Relaxed point defects in Lu3Ga5O12 (Ia-3d)

Each is one defect in a periodic cell, named by the atoms that it adds and removes. Nearby atoms may have rearranged, and its site needn't be the most stable one. Unless it was free, the lattice is the bulk crystal's, which may come from another functional.

One interstitial Co atom (CoGa20Lu12O48, charge +3, atomic moments summing to 3.9 μB), loosely relaxed in r2SCAN:
81
Lattice="6.0858 6.0858 -6.0858 6.0858 6.0858 6.0858 6.0858 -6.0858 -6.0858" pbc="T T T"
O 11.82 0.723 -10.261
Ga 11.086 -0.947 -9.796
O 13.418 2.343 -8.804
Co 11.083 1.248 -8.474
O 9.36 1.214 -8.41
Ga 12.361 3.221 -7.588
O 8.431 3.379 -7.308
O 7.91 -0.336 -6.785
O 11.532 1.803 -6.6
O 6.79 -4.228 -6.401
O 12.905 4.322 -6.328
Ga 9.164 -1.51 -6.127
Ga 9.151 4.573 -6.094
Lu 15.147 4.579 -6.106
Lu 9.065 1.52 -6.027
O 6.802 1.81 -5.822
O 10.363 -0.279 -5.431
O 7.927 5.783 -5.385
O 13.996 6.452 -5.379
O 8.461 -2.69 -4.884
O 14.478 2.682 -4.887
O 9.836 3.347 -4.884
Lu 6.128 -2.962 -4.618
Ga 6.208 2.875 -4.535
Lu 12.163 3.049 -4.535
O 11.851 5.381 -4.261
O 6.363 -0.706 -4.231
O 12.476 0.709 -4.248
O 8.753 1.225 -3.755
O 15.428 4.815 -3.762
O 9.499 7.325 -3.735
O 4.879 2.387 -3.365
O 13.357 8.463 -3.372
O 7.277 3.771 -3.334
Lu 4.546 0.091 -3.059
Lu 13.699 6.066 -3.059
Ga 7.588 -0.003 -3.043
Lu 10.621 0.004 -3.04
Ga 9.15 3.042 -3.024
Ga 15.13 3 -3.033
Lu 7.76 6.112 -3.036
Ga 10.69 6.095 -3.047
O 4.9 -2.629 -2.709
O 10.945 2.308 -2.713
O 13.338 3.727 -2.728
O 9.49 4.873 -2.357
O 8.768 -1.214 -2.332
O 2.693 1.218 -2.321
O 5.704 5.518 -1.982
O 6.399 0.711 -1.829
O 11.864 6.803 -1.838
Lu 12.182 9.113 -1.558
Lu 6.125 2.951 -1.481
Ga 12.14 3.037 -1.528
O 8.455 2.707 -1.216
O 3.772 3.373 -1.248
O 9.872 8.86 -1.188
O 4.282 -0.341 -0.735
O 7.919 6.405 -0.717
O 10.373 0.293 -0.645
O 11.458 4.259 -0.342
Ga 6.077 0.048 0.034
Lu 3.066 1.542 0.006
Ga 9.156 1.527 0.022
Lu 9.156 4.567 -0.022
Ga 12.162 6.058 -0.038
Ga 9.147 7.616 -0.018
Ga 6.131 6.067 0.053
O 5.367 1.84 0.342
O 6.77 4.258 0.276
O 11.493 10.435 0.649
O 10.363 6.436 0.685
O 9.811 2.753 1.229
Ga 6.066 3.073 1.508
O 8.827 4.929 2.345
O 4.879 3.787 2.708
Ga 3.09 3.069 3.02
Ga 9.032 3.141 3.001
Ga 7.589 6.098 3.052
O 6.405 5.356 4.266
Ga 6.158 6.145 6.005

One interstitial Co atom (CoGa20Lu12O48, charge +1), loosely relaxed in r2SCAN:
81
Lattice="6.0858 6.0858 -6.0858 6.0858 6.0858 6.0858 6.0858 -6.0858 -6.0858" pbc="T T T"
O 11.899 0.636 -10.374
Ga 9.13 -3.016 -9.118
Ga 10.669 0.021 -9.122
O 13.431 2.263 -8.773
O 9.467 1.23 -8.438
Ga 12.185 3.01 -7.616
O 8.404 3.359 -7.273
O 7.898 -0.34 -6.773
O 6.86 -4.301 -6.434
O 11.467 1.812 -6.422
O 12.889 4.224 -6.423
Ga 9.106 -1.542 -6.087
Ga 12.143 -0.004 -6.091
Lu 9.129 1.505 -6.078
Ga 9.159 4.538 -6.084
Lu 15.226 4.558 -6.074
Ga 12.2 6.054 -6.08
O 6.789 1.851 -5.767
O 10.323 -0.349 -5.39
O 7.94 5.72 -5.398
O 14.011 6.392 -5.387
O 14.524 2.719 -4.856
O 9.853 3.343 -4.87
O 8.49 -2.77 -4.834
Co 7.106 -4.065 -4.56
Lu 5.531 -2.488 -4.564
Ga 6.091 3.047 -4.563
Lu 12.186 3.028 -4.563
O 6.381 -0.542 -4.256
O 12.492 0.689 -4.267
O 11.869 5.358 -4.255
O 8.821 1.202 -3.737
O 15.563 4.889 -3.735
O 9.494 7.272 -3.727
O 4.872 2.362 -3.36
O 7.312 3.708 -3.363
O 13.364 8.424 -3.358
Lu 10.653 -0.013 -3.05
Ga 7.622 0.016 -3.01
Lu 4.537 0.114 -2.986
Ga 9.158 3.013 -3.044
Lu 7.65 5.97 -3.017
Ga 10.675 6.053 -3.041
Lu 13.707 6.083 -3.048
Ga 9.191 9.105 -2.998
Ga 15.131 9.149 -2.992
O 10.988 2.322 -2.702
O 13.402 3.744 -2.704
O 4.803 -2.276 -2.578
O 9.46 4.845 -2.354
O 8.797 -1.227 -2.34
O 2.711 1.23 -2.34
O 11.855 6.81 -1.852
O 6.417 0.704 -1.81
O 5.769 5.377 -1.839
Lu 6.09 3.038 -1.519
Ga 12.203 3.028 -1.511
Lu 12.171 9.13 -1.519
O 8.423 2.71 -1.227
O 3.751 3.358 -1.199
O 9.839 8.795 -1.189
O 4.281 -0.333 -0.684
O 10.354 0.33 -0.697
O 7.898 6.416 -0.697
O 11.405 4.328 -0.465
Lu 9.012 4.59 -0.052
Lu 3.157 1.477 -0.02
Ga 9.112 1.506 -0.026
Ga 12.151 6.17 -0.048
Ga 9.117 7.606 0.014
Ga 12.192 12.109 -0.039
O 5.419 1.814 0.325
O 6.765 4.254 0.322
O 11.467 10.331 0.324
O 10.323 6.394 0.692
O 9.671 2.748 1.218
Ga 6.08 3.035 1.525
O 8.818 4.89 2.354
O 4.882 3.746 2.724
Ga 7.607 6.098 3.033
O 6.418 5.376 4.236

One interstitial Co atom (CoGa20Lu12O48, charge -1), loosely relaxed in r2SCAN:
81
Lattice="6.0858 6.0858 -6.0858 6.0858 6.0858 6.0858 6.0858 -6.0858 -6.0858" pbc="T T T"
Ga 12.167 0.014 -12.149
O 11.877 0.665 -10.307
Ga 10.715 -0.2 -9.113
Co 10.525 2.237 -9.082
O 13.47 2.331 -8.781
O 9.455 0.868 -8.262
Ga 12.048 2.92 -7.62
O 8.204 3.454 -7.158
O 7.9 -0.358 -6.785
O 6.819 -4.26 -6.452
O 12.835 4.189 -6.447
O 11.548 1.732 -6.195
Ga 9.147 -1.511 -6.115
Lu 9.202 1.52 -6.119
Lu 15.185 4.545 -6.102
Ga 12.171 6.017 -6.125
Ga 9.118 4.587 -6.034
O 6.774 1.832 -5.78
O 10.355 -0.373 -5.351
O 7.932 5.815 -5.361
O 13.99 6.389 -5.408
O 8.51 -2.731 -4.89
O 14.511 2.681 -4.864
O 9.848 3.38 -4.878
Lu 6.267 -2.913 -4.635
Ga 6.119 3.047 -4.58
Lu 12.188 3.035 -4.567
O 6.56 -0.58 -4.364
O 11.856 5.36 -4.275
O 12.498 0.683 -4.18
O 15.554 4.809 -3.817
O 8.85 1.229 -3.749
O 9.513 7.295 -3.749
O 4.909 2.36 -3.379
O 7.331 3.746 -3.401
O 13.296 8.421 -3.333
Lu 4.631 0.021 -3.111
Ga 3.07 3.033 -3.054
Ga 9.142 3.047 -3.061
Ga 10.674 6.06 -3.058
O 5.165 -2.06 -3.026
Ga 7.65 0.024 -3.049
Lu 10.654 0.01 -3.034
Lu 7.636 6.135 -3.018
Lu 13.718 6.05 -3.036
Ga 9.137 9.121 -3.025
O 10.966 2.357 -2.71
O 13.416 3.739 -2.715
O 8.817 -1.207 -2.337
O 2.778 1.244 -2.311
O 9.469 4.869 -2.345
O 6.431 0.688 -1.841
O 5.846 5.295 -1.801
O 11.854 6.775 -1.85
Lu 6.135 3.018 -1.529
Ga 12.184 3.049 -1.533
Lu 12.073 9.109 -1.474
O 8.415 2.701 -1.251
O 3.779 3.389 -1.235
O 9.824 8.782 -1.183
O 4.249 -0.358 -0.728
O 10.338 0.304 -0.696
O 7.931 6.365 -0.675
O 11.503 4.288 -0.367
Lu 3.084 1.525 -0.008
Ga 9.123 1.511 -0.018
Lu 9.18 4.527 -0.012
Ga 12.198 6.114 -0.035
Ga 9.117 7.575 0.015
Ga 6.117 6.03 0.063
O 5.387 1.798 0.301
O 11.461 10.35 0.34
O 6.801 4.206 0.367
O 10.36 6.396 0.689
O 9.84 2.734 1.108
Ga 6.015 3.014 1.52
O 8.741 4.999 2.333
O 4.856 3.747 2.739
Ga 7.595 6.193 3.137
Ga 8.752 3.353 3.186
O 6.405 5.4 4.288

One interstitial Co atom (CoGa20Lu12O48, atomic moments summing to 1 μB), loosely relaxed in r2SCAN:
81
Lattice="6.0858 6.0858 -6.0858 6.0858 6.0858 6.0858 6.0858 -6.0858 -6.0858" pbc="T T T"
O 11.855 0.573 -10.301
Co 10.267 1.941 -9.489
Ga 10.721 -0.331 -9.082
O 13.422 2.335 -8.834
O 9.523 0.834 -8.185
Ga 12.189 3.033 -7.642
O 8.329 3.41 -7.171
O 7.896 -0.348 -6.735
O 6.8 -4.242 -6.403
O 11.512 1.833 -6.413
O 12.887 4.25 -6.415
Ga 9.166 -1.504 -6.111
Ga 6.099 0.036 -6.098
Lu 9.143 1.504 -6.058
Lu 15.198 4.559 -6.093
Ga 6.092 6.088 -6.072
Ga 12.189 6.076 -6.083
Ga 9.145 4.591 -6.014
O 6.787 1.828 -5.755
O 10.374 -0.33 -5.375
O 7.937 5.802 -5.364
O 14.018 6.442 -5.382
O 8.503 -2.711 -4.886
O 14.499 2.678 -4.867
O 9.862 3.364 -4.863
Lu 6.233 -2.881 -4.627
Ga 6.111 3.037 -4.558
Lu 12.181 3.051 -4.577
O 6.46 -0.632 -4.279
O 11.869 5.384 -4.257
O 12.477 0.73 -4.249
O 15.521 4.778 -3.805
O 8.83 1.213 -3.736
O 9.495 7.305 -3.738
O 4.9 2.342 -3.358
O 7.339 3.728 -3.388
O 13.254 8.432 -3.312
Lu 4.6 0.012 -3.054
Ga 7.63 0.016 -3.028
Lu 10.652 0.002 -3.032
Ga 9.153 3.039 -3.038
Lu 7.641 6.103 -3.039
Ga 10.68 6.083 -3.042
Lu 13.722 6.076 -3.011
Ga 9.138 9.129 -3.036
O 5.008 -2.243 -2.801
O 10.97 2.342 -2.703
O 13.403 3.732 -2.722
O 9.474 4.873 -2.351
O 8.799 -1.215 -2.339
O 2.747 1.228 -2.309
O 6.424 0.694 -1.821
O 5.881 5.274 -1.784
O 11.848 6.804 -1.827
Lu 6.148 3.007 -1.504
Ga 12.184 3.054 -1.525
Lu 12.081 9.114 -1.475
O 8.433 2.707 -1.22
O 3.775 3.393 -1.237
O 9.814 8.8 -1.195
O 4.269 -0.343 -0.699
O 10.352 0.286 -0.71
O 7.93 6.402 -0.698
O 11.533 4.343 -0.405
Lu 3.068 1.529 0
Ga 9.181 1.52 -0.01
Lu 9.183 4.564 -0.045
Ga 6.114 6.076 0.019
Ga 9.128 7.592 0.013
O 5.377 1.826 0.319
O 11.474 10.334 0.343
O 6.814 4.236 0.374
O 10.356 6.415 0.708
O 10.093 2.787 0.963
Ga 6.015 3.053 1.527
O 8.761 4.989 2.319
O 4.845 3.776 2.741
Ga 9.131 9.094 3.038
Ga 7.579 6.193 3.07
Ga 8.762 3.344 3.178
O 6.427 5.402 4.263

One interstitial Co atom (CoGa20Lu12O48, charge +2, atomic moments summing to 2.9 μB), loosely relaxed in r2SCAN:
81
Lattice="6.0858 6.0858 -6.0858 6.0858 6.0858 6.0858 6.0858 -6.0858 -6.0858" pbc="T T T"
O 11.842 0.72 -10.274
Ga 11.03 -0.892 -9.762
O 13.399 2.365 -8.797
Co 11.175 1.226 -8.45
O 9.349 1.269 -8.44
Ga 12.294 3.249 -7.609
O 8.405 3.415 -7.291
O 7.909 -0.335 -6.788
O 11.532 1.821 -6.575
O 6.789 -4.229 -6.395
O 12.899 4.319 -6.331
Ga 9.154 -1.515 -6.129
Lu 9.078 1.523 -6.09
Ga 9.152 4.575 -6.076
Lu 15.135 4.574 -6.108
O 6.795 1.824 -5.828
O 10.366 -0.289 -5.453
O 7.926 5.781 -5.377
O 14.001 6.459 -5.382
O 8.455 -2.688 -4.879
O 14.475 2.669 -4.893
O 9.857 3.337 -4.894
Lu 6.11 -2.959 -4.6
Ga 6.191 2.89 -4.536
Lu 12.169 3.045 -4.542
O 6.395 -0.68 -4.264
O 12.474 0.695 -4.255
O 11.864 5.39 -4.254
O 8.782 1.209 -3.769
O 15.396 4.797 -3.77
O 9.49 7.323 -3.724
O 4.875 2.381 -3.362
O 7.335 3.716 -3.365
O 13.338 8.471 -3.371
Lu 4.544 0.004 -3.042
Ga 7.593 0.01 -3.05
Lu 10.623 0.001 -3.048
Ga 9.161 3.025 -3.035
Ga 15.134 2.973 -3.038
Lu 7.739 6.078 -3.042
Ga 10.693 6.094 -3.047
Lu 13.733 6.102 -3.036
O 4.885 -2.346 -2.705
O 10.951 2.3 -2.709
O 13.344 3.71 -2.728
O 9.498 4.865 -2.361
O 8.766 -1.208 -2.33
O 2.698 1.184 -2.33
O 5.761 5.36 -1.986
O 6.397 0.701 -1.831
O 11.858 6.806 -1.831
Lu 12.189 9.118 -1.565
Lu 6.121 2.984 -1.498
Ga 12.146 3.036 -1.525
O 8.463 2.705 -1.21
O 3.743 3.353 -1.246
O 9.872 8.86 -1.184
O 4.274 -0.315 -0.687
O 7.918 6.402 -0.729
O 10.368 0.29 -0.647
O 11.463 4.26 -0.342
Ga 0.064 0.057 -0.061
Ga 6.082 0.055 0.041
Lu 3.063 1.541 0.009
Ga 9.167 1.53 0.029
Lu 9.151 4.562 -0.012
Ga 6.127 6.06 0.034
Ga 12.164 6.067 -0.032
Ga 9.145 7.608 -0.023
O 5.371 1.854 0.333
O 6.78 4.258 0.285
O 10.352 6.422 0.689
O 11.474 10.455 0.678
O 9.846 2.75 1.23
Ga 6.062 3.08 1.507
O 8.788 4.887 2.325
O 4.867 3.791 2.705
Ga 3.074 3.069 3.027
Ga 9.065 3.092 3.029
Ga 7.584 6.072 3.044
O 6.393 5.361 4.275

One interstitial Co atom (CoGa20Lu12O48, charge +4, atomic moments summing to 1 μB), loosely relaxed in r2SCAN:
81
Lattice="6.0858 6.0858 -6.0858 6.0858 6.0858 6.0858 6.0858 -6.0858 -6.0858" pbc="T T T"
O 11.764 0.925 -10.235
Ga 10.809 -0.548 -9.674
O 13.268 2.127 -8.715
O 11.119 3.421 -8.746
O 9.662 1.203 -8.537
Co 11.439 1.529 -8.394
O 11.783 -0.362 -8.079
Ga 12.718 3.622 -7.787
O 8.477 3.328 -7.332
O 7.912 -0.278 -6.781
O 11.556 1.847 -6.615
O 6.749 -4.255 -6.425
O 12.868 4.35 -6.203
Ga 9.146 -1.501 -6.12
Ga 9.155 4.554 -6.113
Lu 9.085 1.528 -6.048
Lu 15.144 4.57 -6.022
Ga 12.143 6.152 -5.995
O 6.772 1.911 -5.764
O 10.365 -0.279 -5.435
O 7.9 5.754 -5.398
O 14.01 6.479 -5.353
O 5.313 4.543 -5.28
O 8.435 -2.7 -4.862
O 14.474 2.659 -4.889
O 9.814 3.334 -4.875
Lu 6.107 -2.951 -4.692
Lu 12.16 3.037 -4.566
Ga 6.109 3.031 -4.514
O 6.328 -0.688 -4.253
O 12.491 0.682 -4.247
O 11.853 5.417 -4.206
O 8.804 1.145 -3.738
O 15.322 4.786 -3.746
O 9.459 7.308 -3.711
O 4.846 2.358 -3.356
O 13.371 8.454 -3.371
O 7.285 3.741 -3.291
Ga 7.549 0.029 -3.08
Lu 10.687 0.037 -3.097
Lu 4.528 0.144 -3.079
Lu 7.724 6.001 -3.069
Ga 9.143 3.025 -3.022
Ga 15.117 2.985 -3.023
Ga 10.675 6.1 -3.003
Lu 13.683 6.097 -3.038
O 10.935 2.294 -2.732
O 13.325 3.718 -2.734
O 8.319 -1.484 -2.284
O 2.666 1.21 -2.308
O 9.497 4.855 -2.348
O 6.392 0.694 -1.811
O 11.852 6.844 -1.815
Ga 12.123 3.036 -1.555
Lu 12.223 9.101 -1.563
Lu 6.115 2.909 -1.492
O 8.446 2.697 -1.224
O 3.756 3.383 -1.236
O 9.873 8.887 -1.191
O 10.311 0.253 -0.753
O 4.271 -0.33 -0.721
O 7.925 6.372 -0.709
O 11.472 4.284 -0.376
Lu 3.044 1.527 -0.009
Ga 9.161 1.527 -0.007
Lu 9.153 4.57 -0.033
Ga 6.129 6.068 0.032
Ga 12.143 6.118 -0.022
Ga 9.127 7.613 -0.041
O 6.744 4.251 0.25
O 5.344 1.842 0.371
O 10.344 6.442 0.675
O 9.835 2.768 1.194
Ga 6.075 3.084 1.508
O 8.87 4.886 2.377
O 4.861 3.819 2.706
Ga 3.151 3.018 2.992
Ga 9.094 3.068 2.99
Ga 7.612 6.053 3.051
O 6.416 5.318 4.266
Ga 6.129 6.122 5.976

One interstitial Ni atom (Ga20Lu12NiO48, charge +2, atomic moments summing to 1.9 μB), loosely relaxed in r2SCAN:
81
Lattice="6.0858 6.0858 -6.0858 6.0858 6.0858 6.0858 6.0858 -6.0858 -6.0858" pbc="T T T"
O 11.83 0.758 -10.335
Ga 10.99 -0.8 -9.774
O 13.39 2.338 -8.79
Ni 11.267 1.317 -8.476
O 9.385 1.249 -8.432
Ga 12.336 3.261 -7.583
O 8.409 3.413 -7.308
O 7.906 -0.331 -6.777
O 11.528 1.856 -6.54
O 6.802 -4.222 -6.42
O 12.919 4.34 -6.32
Ga 9.158 -1.511 -6.134
Lu 9.102 1.529 -6.12
Ga 9.151 4.575 -6.09
Lu 15.151 4.579 -6.113
O 6.791 1.842 -5.825
O 10.369 -0.287 -5.457
O 7.929 5.786 -5.391
O 14.012 6.468 -5.379
O 8.458 -2.693 -4.886
O 14.475 2.667 -4.902
O 9.839 3.35 -4.892
Lu 6.121 -2.957 -4.625
Ga 6.17 2.917 -4.541
Lu 12.165 3.05 -4.544
O 6.38 -0.685 -4.255
O 12.48 0.687 -4.253
O 11.866 5.395 -4.256
O 8.782 1.21 -3.77
O 15.389 4.789 -3.778
O 9.493 7.323 -3.731
O 4.871 2.346 -3.372
O 7.308 3.736 -3.351
O 13.339 8.469 -3.383
Ga 7.595 0.012 -3.056
Lu 10.621 0.005 -3.059
Lu 7.744 6.072 -3.059
Lu 4.545 0.017 -3.047
Ga 9.151 3.028 -3.046
Ga 15.135 2.969 -3.048
Ga 10.699 6.097 -3.047
Lu 13.748 6.108 -3.032
O 4.913 -2.465 -2.713
O 10.951 2.31 -2.721
O 13.35 3.715 -2.733
O 9.497 4.87 -2.367
O 8.755 -1.224 -2.341
O 2.697 1.184 -2.333
O 5.736 5.484 -2.008
O 6.405 0.703 -1.829
O 11.865 6.812 -1.834
Lu 12.198 9.12 -1.575
Lu 6.115 2.967 -1.513
Ga 12.147 3.046 -1.537
O 3.755 3.365 -1.258
O 8.456 2.709 -1.224
O 9.878 8.861 -1.19
O 4.287 -0.328 -0.707
O 10.363 0.296 -0.678
O 7.918 6.405 -0.735
O 11.465 4.268 -0.352
Ga 12.232 0.069 -0.076
Ga 6.09 0.063 0.045
Lu 3.065 1.539 -0.007
Ga 9.167 1.535 0.009
Lu 9.15 4.563 -0.02
Ga 6.123 6.082 0.022
Ga 12.165 6.079 -0.031
Ga 9.147 7.608 -0.03
O 5.369 1.855 0.328
O 6.767 4.265 0.255
O 10.351 6.419 0.682
O 11.455 10.482 0.689
O 9.843 2.756 1.208
Ga 6.067 3.089 1.492
O 8.81 4.877 2.337
O 4.87 3.792 2.694
Ga 3.082 3.064 3.019
Ga 9.074 3.056 3.016
Ga 7.591 6.06 3.041
O 6.394 5.357 4.271

One interstitial Ni atom (Ga20Lu12NiO48, charge +4), loosely relaxed in r2SCAN:
81
Lattice="6.0858 6.0858 -6.0858 6.0858 6.0858 6.0858 6.0858 -6.0858 -6.0858" pbc="T T T"
O 11.637 0.891 -10.298
Ga 10.911 -0.71 -9.749
O 13.234 2.068 -8.782
O 11.101 3.343 -8.772
Ni 11.402 1.481 -8.478
O 9.577 1.238 -8.429
O 11.782 -0.328 -8.118
Ga 12.665 3.459 -7.697
O 8.44 3.37 -7.32
O 7.919 -0.304 -6.766
O 11.565 1.867 -6.663
O 6.759 -4.253 -6.415
O 12.853 4.331 -6.187
Ga 9.171 -1.502 -6.116
Lu 9.108 1.527 -6.099
Ga 9.143 4.553 -6.086
Lu 15.123 4.559 -6.038
Ga 12.145 6.14 -5.984
O 6.802 1.871 -5.772
O 10.391 -0.266 -5.449
O 7.89 5.764 -5.379
O 14.012 6.466 -5.353
O 5.351 4.465 -5.332
O 8.452 -2.702 -4.863
O 14.485 2.656 -4.885
O 9.804 3.312 -4.865
Lu 6.11 -2.954 -4.69
Ga 6.152 2.961 -4.513
Lu 12.169 3.053 -4.528
O 12.506 0.698 -4.256
O 6.316 -0.707 -4.233
O 11.864 5.409 -4.194
O 8.796 1.11 -3.702
O 15.35 4.786 -3.741
O 9.474 7.302 -3.7
O 13.352 8.464 -3.366
O 4.862 2.36 -3.348
O 7.268 3.747 -3.277
Lu 10.701 0.041 -3.11
Lu 4.529 0.139 -3.067
Lu 7.765 5.992 -3.059
Ga 7.552 -0.031 -3.047
Ga 9.147 2.995 -3.014
Ga 15.123 2.983 -3.016
Ga 10.698 6.096 -2.987
Lu 13.717 6.106 -3.027
O 10.948 2.288 -2.717
O 13.339 3.718 -2.722
O 9.508 4.84 -2.351
O 8.262 -1.568 -2.252
O 2.675 1.211 -2.298
O 6.39 0.67 -1.797
O 11.869 6.841 -1.803
Lu 6.129 2.871 -1.474
Ga 12.135 3.042 -1.543
Lu 12.21 9.11 -1.548
O 8.453 2.685 -1.218
O 3.78 3.382 -1.237
O 9.875 8.871 -1.192
O 4.269 -0.343 -0.706
O 10.312 0.23 -0.748
O 7.94 6.377 -0.717
O 11.473 4.28 -0.368
Lu 3.05 1.525 0
Ga 9.172 1.512 0.006
Lu 9.163 4.562 -0.027
Ga 6.148 6.099 0.015
Ga 12.163 6.1 -0.013
Ga 9.149 7.605 -0.029
O 6.739 4.261 0.235
O 5.344 1.837 0.383
O 10.358 6.436 0.687
O 9.815 2.773 1.195
Ga 6.069 3.099 1.506
O 8.88 4.884 2.382
O 4.854 3.83 2.705
Ga 3.151 3.016 2.996
Ga 9.077 3.054 3.003
Ga 7.626 6.058 3.046
O 6.42 5.335 4.251
Ga 6.129 6.124 5.962

One interstitial Ni atom (Ga20Lu12NiO48), loosely relaxed in r2SCAN:
81
Lattice="6.0858 6.0858 -6.0858 6.0858 6.0858 6.0858 6.0858 -6.0858 -6.0858" pbc="T T T"
O 11.825 0.491 -10.292
Ni 10.123 1.722 -9.811
Ga 15.213 3.045 -9.119
Ga 10.702 -0.382 -9.037
O 13.368 2.349 -8.839
O 9.567 0.893 -8.233
Ga 12.16 3.051 -7.622
O 8.428 3.394 -7.214
O 7.92 -0.318 -6.749
O 6.774 -4.239 -6.352
O 11.508 1.827 -6.408
O 12.875 4.245 -6.398
Ga 9.157 -1.502 -6.099
Ga 6.113 0.054 -6.107
Lu 9.167 1.508 -6.066
Lu 15.195 4.552 -6.086
Ga 6.083 6.075 -6.064
Ga 12.173 6.078 -6.074
Ga 9.162 4.592 -6.017
O 6.81 1.847 -5.76
O 10.378 -0.333 -5.376
O 7.932 5.785 -5.37
O 13.99 6.423 -5.408
O 8.476 -2.694 -4.873
O 14.491 2.667 -4.865
O 9.866 3.365 -4.854
Lu 6.193 -2.854 -4.586
Ga 6.108 3.039 -4.556
Lu 12.184 3.048 -4.555
O 6.444 -0.629 -4.271
O 12.482 0.715 -4.237
O 11.865 5.387 -4.244
O 15.498 4.762 -3.789
O 8.832 1.208 -3.736
O 9.469 7.307 -3.728
O 7.334 3.729 -3.382
O 4.894 2.36 -3.348
O 13.332 8.475 -3.296
Ga 7.624 0.021 -3.026
Lu 10.651 -0.009 -3.027
Lu 4.596 0.056 -3.046
Ga 9.15 3.036 -3.038
Lu 7.625 6.096 -3.043
Ga 10.676 6.095 -3.037
Lu 13.735 6.116 -3.031
O 4.929 -2.173 -2.695
O 10.965 2.336 -2.687
O 13.39 3.722 -2.707
O 9.472 4.877 -2.353
O 8.785 -1.22 -2.339
O 2.726 1.22 -2.3
O 6.42 0.702 -1.818
O 5.883 5.266 -1.758
O 11.859 6.829 -1.842
Lu 6.147 3.003 -1.486
Ga 12.177 3.045 -1.501
Lu 12.12 9.129 -1.489
O 8.425 2.705 -1.22
O 3.762 3.393 -1.227
O 9.809 8.805 -1.207
O 4.262 -0.299 -0.668
O 10.345 0.275 -0.722
O 7.931 6.412 -0.706
O 11.551 4.369 -0.407
Lu 9.186 4.586 -0.065
Lu 3.051 1.536 0.022
Ga 9.16 1.502 -0.022
Ga 6.123 6.076 0.032
Ga 9.132 7.601 0.005
O 5.386 1.841 0.345
O 11.465 10.319 0.334
O 6.839 4.243 0.381
O 10.37 6.437 0.698
O 10.133 2.81 0.888
Ga 6.065 3.056 1.548
O 8.797 4.975 2.305
O 4.854 3.765 2.74
Ga 9.105 9.084 3.048
Ga 7.59 6.149 3.064
Ga 8.963 3.327 3.167
O 6.436 5.389 4.272

One interstitial Ni atom (Ga20Lu12NiO48, charge +1, atomic moments summing to 1 μB), loosely relaxed in r2SCAN:
81
Lattice="6.0858 6.0858 -6.0858 6.0858 6.0858 6.0858 6.0858 -6.0858 -6.0858" pbc="T T T"
Ga 12.153 0.01 -12.146
O 11.702 0.631 -10.243
Ni 9.931 1.605 -9.928
Ga 10.692 -0.412 -8.973
O 13.373 2.359 -8.84
O 9.529 0.885 -8.253
Ga 12.181 3.034 -7.606
O 8.44 3.402 -7.186
O 7.91 -0.33 -6.732
O 11.494 1.818 -6.41
O 12.878 4.249 -6.404
O 6.755 -4.238 -6.349
Ga 9.156 -1.507 -6.08
Ga 6.103 0.049 -6.096
Lu 15.204 4.545 -6.089
Ga 12.18 6.077 -6.07
Lu 9.158 1.502 -6.042
Ga 9.14 4.619 -5.977
O 6.802 1.843 -5.758
O 10.384 -0.337 -5.371
O 14.019 6.432 -5.41
O 7.893 5.814 -5.34
O 8.465 -2.7 -4.867
O 14.493 2.676 -4.863
O 9.865 3.373 -4.855
Lu 6.173 -2.888 -4.591
Ga 6.104 3.041 -4.558
Lu 12.18 3.043 -4.556
O 6.424 -0.66 -4.253
O 12.495 0.722 -4.233
O 11.87 5.384 -4.242
O 15.51 4.758 -3.779
O 8.826 1.205 -3.743
O 9.469 7.312 -3.737
O 7.323 3.763 -3.404
O 4.897 2.354 -3.345
O 13.525 8.465 -3.329
Ga 9.138 3.054 -3.067
Ga 7.632 -0.001 -3.036
Lu 10.666 -0.017 -3.041
Lu 4.607 0.08 -3.047
Lu 13.697 6.029 -2.983
Lu 7.623 6.115 -3.032
Ga 10.675 6.109 -3.042
Ga 9.156 9.127 -3.038
Ga 2.976 -2.683 -2.839
O 4.89 -2.256 -2.698
O 10.95 2.336 -2.693
O 13.384 3.715 -2.698
O 8.815 -1.228 -2.358
O 9.464 4.897 -2.362
O 2.732 1.229 -2.288
O 11.875 6.843 -1.857
O 6.433 0.688 -1.817
O 5.906 5.27 -1.747
Lu 6.139 3.005 -1.488
Ga 12.154 3.042 -1.503
Lu 12.155 9.142 -1.487
O 8.392 2.737 -1.283
O 3.77 3.407 -1.226
O 9.835 8.811 -1.206
O 4.253 -0.301 -0.659
O 10.35 0.271 -0.747
O 7.93 6.435 -0.707
O 11.532 4.356 -0.389
Ga 9.115 1.494 -0.175
Lu 9.172 4.606 -0.081
Lu 3.06 1.549 0.023
Ga 6.135 6.077 0.049
Ga 9.142 7.613 0.004
O 11.477 10.343 0.34
O 5.423 1.84 0.357
O 6.868 4.25 0.384
O 10.37 6.441 0.699
O 10.022 2.78 0.857
Ga 6.162 3.031 1.555
O 8.823 4.989 2.321
O 4.924 3.718 2.737
Ga 9.105 9.077 3.049
Ga 7.6 6.159 3.073
O 6.45 5.39 4.277
